Relaxed surfaces of Pt2PI (P-4m2)

Miller indices refer to the conventional cell with roughly a = 3.7 Å, c = 6.4 Å. A slab's termination, or an adsorbate's site, needn't be the most stable one. Unless it was free, the lattice is the bulk crystal's, which may come from another functional.

A (001) slab (4 I, 4 P and 8 Pt atoms), relaxed in r2SCAN:
16
Lattice="5.0375 0 0 0 5.0375 0 0 0 28.4803" pbc="T T F"
I 5.006 0.02 7.219
Pt 3.811 1.235 9.302
Pt 1.187 3.865 9.302
P 2.505 2.556 10.649
P 5.022 0.036 10.748
Pt 1.256 1.295 12.132
Pt 3.766 3.801 12.135
I 2.528 2.524 14.196
I 0.01 0.007 14.298
Pt 3.76 1.224 16.36
Pt 1.227 3.751 16.36
P 2.481 2.475 17.745
P 5 4.994 17.844
Pt 1.277 1.27 19.191
Pt 3.684 3.684 19.191
I 2.486 2.472 21.275

A (001) slab (2 I, 2 P and 4 Pt atoms), relaxed in r2SCAN with the first 3 atoms held:
8
Lattice="3.5621 0 0 0 3.5621 0 0 0 26.3778" pbc="T T F"
I 0 0 12.138
Pt 1.781 0 14.24
P 0 0 15.688
Pt 1.781 0 7.287
P 0 0 8.606
Pt 0 1.781 10.046
Pt 0 1.781 17.123
I 0 0 19.183
